Relaxed structures: P6422 TaSi2(10-10) on F-43m AlAs(110)

3 cells of TaSi2(10-10) on 4 of AlAs(110), with [1-21-3] along [1-10]; the film is strained by −0.1% and −2.9% in the plane and +0.7% along its normal. The learned potential PET-MAD placed the film on the substrate, for up to three pairs of terminations. DFT then relaxed up to 6 Å on each side of the interface, with the rest of the substrate held and the rest of the film rigid, and the same atoms of each slab alone.

The interface (36 Al, 36 As, 54 Si and 27 Ta atoms), relaxed in r2SCAN+rVV10:
153
Lattice="8.0146 0 0 0 11.3344 0 0 0 43.2" pbc="T T F"
As 2 4.08 6.947
As 6.007 4.08 6.947
As 2 9.747 6.947
As 6.007 9.747 6.947
Al 4.004 5.238 7.626
Al 8.011 5.238 7.626
Al 4.004 10.906 7.626
Al 8.011 10.906 7.626
Al 2.004 2.849 9.069
Al 6.012 2.849 9.069
Al 2.004 8.516 9.069
Al 6.012 8.516 9.069
As -0.001 1.425 9.182
As 4.007 1.425 9.182
As -0.001 7.093 9.182
As 4.007 7.093 9.182
As 2.005 4.222 11.145
As 6.012 4.222 11.145
As 2.005 9.889 11.145
As 6.012 9.889 11.145
Al 0.002 5.653 11.185
Al 4.009 5.653 11.185
Al 0.002 11.32 11.185
Al 4.009 11.32 11.185
As 0 1.417 13.168
As 4.007 1.417 13.168
Al 2.004 2.834 13.168
Al 6.011 2.834 13.168
As 0 7.084 13.168
As 4.007 7.084 13.168
Al 2.004 8.501 13.168
Al 6.011 8.501 13.168
Al 0 0 15.171
Al 4.007 0 15.171
As 2.004 4.25 15.171
As 6.011 4.25 15.171
Al 0 5.667 15.171
Al 4.007 5.667 15.171
As 2.004 9.918 15.171
As 6.011 9.918 15.171
As 0 1.417 17.175
As 4.007 1.417 17.175
Al 2.004 2.834 17.175
Al 6.011 2.834 17.175
As 0 7.084 17.175
As 4.007 7.084 17.175
Al 2.004 8.501 17.175
Al 6.011 8.501 17.175
As 5.968 4.31 19.15
As 2.009 9.952 19.125
Al 7.999 11.309 19.143
As 2 4.264 19.154
Al 3.963 5.716 19.221
Al 8.007 5.672 19.206
As 6.021 9.864 19.205
Al 4.044 11.322 19.172
As 7.999 1.551 21.037
Al 2.05 2.832 21.118
Al 6.001 2.918 21.134
Al 1.921 8.487 21.062
As 4.058 1.424 21.195
Al 6.032 8.369 21.184
As 0.034 6.961 21.281
As 3.928 7.095 21.254
Al 7.78 0.137 22.937
As 1.859 10.033 22.917
Al 4.021 11.189 23.099
As 2.311 4.117 23.196
As 6.33 4.249 23.199
As 6.066 9.735 23.167
Al 0.387 5.763 23.532
Al 3.475 6.321 23.622
Ta 0.303 9.628 24.947
Ta 3.009 2.147 25.043
Ta 5.736 5.828 25.076
Si 1.606 7.41 25.247
Si 4.565 8.001 25.424
Si 7.319 0.563 25.451
Si 6.79 3.543 25.508
Si 1.834 4.259 25.621
Si 4.092 11.324 25.588
Si 1.669 0.193 26.138
Si 6.997 7.798 26.108
Si 4.382 3.937 26.197
Ta 5.47 1.719 26.95
Ta 0.066 5.546 26.864
Ta 3.252 6.163 26.907
Ta 2.834 9.29 26.881
Ta 5.916 10.013 26.939
Ta 0.588 2.401 26.954
Si 3.025 2.082 27.728
Si 0.368 9.628 27.685
Si 5.679 5.863 27.753
Si 7.233 0.457 28.346
Si 6.826 3.684 28.338
Si 1.867 4.26 28.342
Si 1.473 7.467 28.278
Si 4.567 8.033 28.309
Si 4.149 11.245 28.356
Ta 1.686 0.191 29.003
Ta 4.347 3.972 29.018
Ta 7.032 7.751 29.004
Si 5.451 1.721 29.636
Si 0.594 2.441 29.642
Si 0.097 5.506 29.63
Si 3.254 6.228 29.62
Si 2.776 9.262 29.61
Si 5.938 9.995 29.627
Si 3.015 2.082 30.337
Si 5.687 5.861 30.331
Si 0.352 9.639 30.319
Ta 7.236 0.518 31.078
Ta 6.815 3.647 31.075
Ta 1.893 4.296 31.078
Ta 1.472 7.425 31.075
Ta 4.564 8.074 31.078
Ta 4.144 11.203 31.075
Si 1.683 0.195 31.842
Si 4.354 3.973 31.842
Si 7.026 7.751 31.842
Si 5.475 1.807 32.471
Si 0.562 2.362 32.471
Si 0.132 5.585 32.471
Si 3.233 6.14 32.471
Si 2.804 9.363 32.471
Si 5.905 9.918 32.471
Ta 3.017 2.083 33.12
Ta 5.689 5.861 33.12
Ta 0.346 9.639 33.12
Si 7.293 0.584 33.752
Si 6.764 3.587 33.752
Si 1.95 4.362 33.752
Si 1.421 7.365 33.752
Si 4.621 8.14 33.752
Si 4.093 11.143 33.752
Si 1.682 0.194 34.562
Si 4.354 3.972 34.562
Si 7.025 7.75 34.562
Ta 5.45 1.701 35.179
Ta 0.593 2.467 35.178
Ta 0.107 5.479 35.179
Ta 3.264 6.245 35.178
Ta 2.778 9.257 35.179
Ta 5.936 10.023 35.178
Si 3.02 2.082 35.912
Si 5.692 5.86 35.912
Si 0.349 9.638 35.912
Si 7.538 0.525 36.388
Si 6.53 3.643 36.388
Si 2.195 4.304 36.388
Si 1.187 7.421 36.388
Si 4.867 8.082 36.388
Si 3.858 11.199 36.388

The strained slab of P6422 TaSi2(10-10) alone (54 Si and 27 Ta atoms), relaxed in r2SCAN+rVV10:
81
Lattice="8.0146 0 0 0 11.3344 0 0 0 25.6" pbc="T T F"
Ta 3.005 2.092 7.087
Ta 5.677 5.87 7.087
Ta 0.334 9.648 7.087
Si 7.107 0.418 7.453
Si 6.921 3.768 7.452
Si 1.764 4.196 7.453
Si 1.578 7.546 7.451
Si 4.435 7.974 7.454
Si 4.249 11.324 7.451
Si 1.67 0.203 8.157
Si 4.341 3.981 8.157
Si 7.013 7.759 8.157
Ta 5.492 1.811 8.955
Ta 0.519 2.373 8.955
Ta 0.149 5.59 8.955
Ta 3.191 6.151 8.955
Ta 2.821 9.368 8.955
Ta 5.862 9.929 8.955
Si 3.006 2.092 9.713
Si 5.677 5.87 9.713
Si 0.334 9.648 9.713
Si 7.201 0.449 10.34
Si 6.825 3.735 10.339
Si 1.858 4.227 10.34
Si 1.482 7.513 10.339
Si 4.529 8.005 10.34
Si 4.154 11.291 10.339
Ta 1.67 0.203 11.011
Ta 4.341 3.981 11.011
Ta 7.013 7.759 11.011
Si 5.443 1.735 11.663
Si 0.567 2.447 11.663
Si 0.1 5.513 11.663
Si 3.239 6.225 11.663
Si 2.772 9.292 11.663
Si 5.91 10.004 11.663
Si 3.005 2.092 12.346
Si 5.677 5.87 12.346
Si 0.334 9.648 12.346
Ta 7.223 0.527 13.102
Ta 6.802 3.656 13.1
Ta 1.88 4.305 13.102
Ta 1.459 7.434 13.1
Ta 4.551 8.083 13.102
Ta 4.13 11.212 13.1
Si 1.669 0.204 13.867
Si 4.341 3.982 13.867
Si 7.013 7.76 13.867
Si 5.462 1.815 14.495
Si 0.548 2.371 14.495
Si 0.119 5.594 14.495
Si 3.22 6.149 14.495
Si 2.79 9.372 14.495
Si 5.891 9.927 14.495
Ta 3.004 2.092 15.144
Ta 5.675 5.87 15.144
Ta 0.332 9.648 15.144
Si 7.279 0.593 15.777
Si 6.751 3.596 15.776
Si 1.936 4.371 15.777
Si 1.408 7.374 15.776
Si 4.608 8.149 15.777
Si 4.079 11.152 15.776
Si 1.669 0.203 16.586
Si 4.34 3.981 16.586
Si 7.012 7.759 16.586
Ta 5.436 1.71 17.203
Ta 0.579 2.475 17.203
Ta 0.093 5.488 17.203
Ta 3.251 6.254 17.203
Ta 2.765 9.266 17.203
Ta 5.922 10.032 17.203
Si 3.007 2.091 17.937
Si 5.678 5.869 17.937
Si 0.335 9.647 17.937
Si 7.525 0.534 18.413
Si 6.517 3.652 18.412
Si 2.182 4.312 18.413
Si 1.174 7.43 18.412
Si 4.853 8.091 18.413
Si 3.845 11.208 18.412

The interface (36 Al, 36 As, 54 Si and 27 Ta atoms), relaxed in r2SCAN+rVV10:
153
Lattice="8.0146 0 0 0 11.3344 0 0 0 43.2" pbc="T T F"
As 2 4.08 6.791
As 6.007 4.08 6.791
As 2 9.747 6.791
As 6.007 9.747 6.791
Al 4.004 5.238 7.47
Al 8.011 5.238 7.47
Al 4.004 10.906 7.47
Al 8.011 10.906 7.47
Al 2.004 2.849 8.913
Al 6.012 2.849 8.913
Al 2.004 8.516 8.913
Al 6.012 8.516 8.913
As -0.001 1.425 9.026
As 4.007 1.425 9.026
As -0.001 7.093 9.026
As 4.007 7.093 9.026
As 2.005 4.222 10.99
As 6.012 4.222 10.99
Al 0.002 5.653 11.029
Al 4.009 5.653 11.029
As 2.005 9.889 10.99
As 6.012 9.889 10.99
Al 0.002 11.32 11.029
Al 4.009 11.32 11.029
As 0 1.417 13.012
As 4.007 1.417 13.012
Al 2.004 2.834 13.012
Al 6.011 2.834 13.012
As 0 7.084 13.012
As 4.007 7.084 13.012
Al 2.004 8.501 13.012
Al 6.011 8.501 13.012
Al 0 0 15.016
Al 4.007 0 15.016
As 2.004 4.25 15.016
As 6.011 4.25 15.016
Al 0 5.667 15.016
Al 4.007 5.667 15.016
As 2.004 9.918 15.016
As 6.011 9.918 15.016
As 0 1.417 17.019
As 4.007 1.417 17.019
Al 2.004 2.834 17.019
Al 6.011 2.834 17.019
As 0 7.084 17.019
As 4.007 7.084 17.019
Al 2.004 8.501 17.019
Al 6.011 8.501 17.019
As 2.021 4.305 18.981
As 6.035 4.298 18.969
Al 0.014 5.707 19.027
Al 4.028 5.692 19.008
As 1.979 9.876 19.038
As 6 9.888 19.044
Al 3.987 11.291 19.031
Al 8.007 11.311 19.041
Al 6.018 2.747 20.83
Al 2.025 2.809 20.889
As 0.045 1.442 21.005
As 4.024 1.415 20.99
As 4.001 7.074 21.032
As 7.991 7.051 21.096
Al 2.007 8.466 21.058
Al 6.016 8.513 21.09
As 2.215 10.207 22.785
As 5.776 4.003 22.861
Al 3.876 5.521 22.916
As 6.167 10.239 22.876
As 1.815 4.054 22.978
Al 7.803 5.466 22.989
Al 0.213 0.242 23.19
Al 4.147 0.392 23.278
Si 5.098 2.873 24.919
Si 1.656 2.642 24.973
Si 4.278 6.418 25.108
Si 7.672 6.528 25.138
Si 6.926 9.946 25.114
Si 2.259 10.037 25.119
Si 7.341 2.656 25.767
Si 1.99 6.42 25.831
Si 4.602 10.124 25.844
Ta 3.474 1.094 26.238
Ta 0.501 0.399 26.322
Ta 3.211 4.202 26.503
Ta 6.126 4.843 26.549
Ta 5.832 7.95 26.551
Ta 0.752 8.563 26.564
Si 0.665 4.54 27.019
Si 5.975 0.69 27.052
Si 3.294 8.272 27.141
Si 1.798 2.36 27.826
Si 4.858 2.836 27.855
Si 4.443 6.155 27.913
Si 7.519 6.608 27.928
Si 7.111 9.94 27.898
Si 2.157 10.441 27.861
Ta 7.335 2.609 28.496
Ta 1.974 6.392 28.573
Ta 4.639 10.168 28.555
Si 3.557 1.076 29.146
Si 0.409 0.382 29.15
Si 3.074 4.139 29.164
Si 6.222 4.833 29.188
Si 5.741 7.933 29.195
Si 0.881 8.636 29.189
Si 5.99 0.731 29.81
Si 0.636 4.492 29.826
Si 3.314 8.284 29.842
Ta 1.766 2.288 30.613
Ta 4.858 2.937 30.616
Ta 4.437 6.066 30.613
Ta 7.53 6.715 30.616
Ta 7.109 9.844 30.613
Ta 2.187 10.493 30.616
Si 7.32 2.615 31.375
Si 1.977 6.393 31.375
Si 4.649 10.171 31.375
Si 0.447 0.449 32.024
Si 3.505 1.002 32.025
Si 3.119 4.227 32.024
Si 6.176 4.78 32.025
Si 5.79 8.005 32.024
Si 0.833 8.558 32.025
Ta 5.984 0.723 32.648
Ta 0.641 4.502 32.648
Ta 3.312 8.28 32.648
Si 1.729 2.271 33.345
Si 4.895 2.957 33.348
Si 4.401 6.049 33.345
Si 7.567 6.735 33.348
Si 7.072 9.827 33.345
Si 2.224 10.513 33.348
Si 7.319 2.614 33.925
Si 1.976 6.392 33.925
Si 4.648 10.17 33.925
Ta 0.426 0.409 34.732
Ta 3.529 1.038 34.728
Ta 3.097 4.187 34.732
Ta 6.2 4.816 34.728
Ta 5.769 7.965 34.732
Ta 0.857 8.594 34.728
Si 5.981 0.728 35.502
Si 0.638 4.506 35.502
Si 3.309 8.284 35.502
Si 1.761 2.195 36.221
Si 4.887 3.014 36.214
Si 4.433 5.973 36.221
Si 7.558 6.792 36.214
Si 7.104 9.751 36.221
Si 2.215 10.57 36.214
Ta 7.331 2.604 36.533
Ta 1.988 6.383 36.533
Ta 4.659 10.161 36.533

The strained slab of P6422 TaSi2(10-10) alone (54 Si and 27 Ta atoms), relaxed in r2SCAN+rVV10:
81
Lattice="8.0146 0 0 0 11.3344 0 0 0 25.6" pbc="T T F"
Si 1.635 2.545 7.095
Si 5.008 2.662 7.097
Si 4.306 6.323 7.095
Si 7.679 6.44 7.097
Si 6.978 10.101 7.095
Si 2.336 10.218 7.097
Si 7.329 2.604 7.677
Si 1.986 6.382 7.677
Si 4.658 10.161 7.677
Ta 0.493 0.425 8.353
Ta 3.477 1.004 8.353
Ta 3.165 4.203 8.353
Ta 6.149 4.782 8.353
Ta 5.837 7.981 8.353
Ta 0.805 8.561 8.353
Si 5.993 0.715 9.011
Si 0.65 4.493 9.011
Si 3.321 8.272 9.011
Si 1.784 2.358 9.744
Si 4.858 2.85 9.745
Si 4.455 6.136 9.744
Si 7.53 6.628 9.745
Si 7.127 9.915 9.744
Si 2.187 10.406 9.745
Ta 7.328 2.604 10.438
Ta 1.985 6.382 10.438
Ta 4.657 10.16 10.438
Si 0.402 0.364 11.06
Si 3.569 1.065 11.06
Si 3.073 4.142 11.06
Si 6.24 4.843 11.06
Si 5.745 7.92 11.06
Si 0.897 8.622 11.06
Si 5.993 0.715 11.731
Si 0.65 4.493 11.731
Si 3.321 8.271 11.731
Ta 1.774 2.279 12.499
Ta 4.867 2.928 12.502
Ta 4.446 6.057 12.499
Ta 7.538 6.706 12.502
Ta 7.117 9.835 12.499
Ta 2.195 10.484 12.502
Si 7.329 2.606 13.261
Si 1.986 6.384 13.261
Si 4.657 10.162 13.261
Si 0.456 0.44 13.91
Si 3.513 0.992 13.911
Si 3.127 4.218 13.91
Si 6.185 4.771 13.911
Si 5.799 7.996 13.91
Si 0.842 8.549 13.911
Ta 5.992 0.714 14.534
Ta 0.649 4.492 14.534
Ta 3.321 8.271 14.534
Si 1.738 2.261 15.231
Si 4.904 2.947 15.234
Si 4.41 6.04 15.231
Si 7.575 6.726 15.234
Si 7.081 9.818 15.231
Si 2.232 10.504 15.234
Si 7.328 2.605 15.811
Si 1.985 6.383 15.811
Si 4.657 10.161 15.811
Ta 0.434 0.4 16.618
Ta 3.537 1.028 16.614
Ta 3.106 4.178 16.618
Ta 6.209 4.807 16.614
Ta 5.777 7.956 16.618
Ta 0.866 8.585 16.614
Si 5.989 0.719 17.388
Si 0.646 4.497 17.388
Si 3.318 8.275 17.388
Si 1.77 2.186 18.107
Si 4.895 3.005 18.1
Si 4.441 5.964 18.107
Si 7.567 6.783 18.1
Si 7.113 9.742 18.107
Si 2.224 10.561 18.1
Ta 7.34 2.595 18.419
Ta 1.996 6.373 18.419
Ta 4.668 10.152 18.419
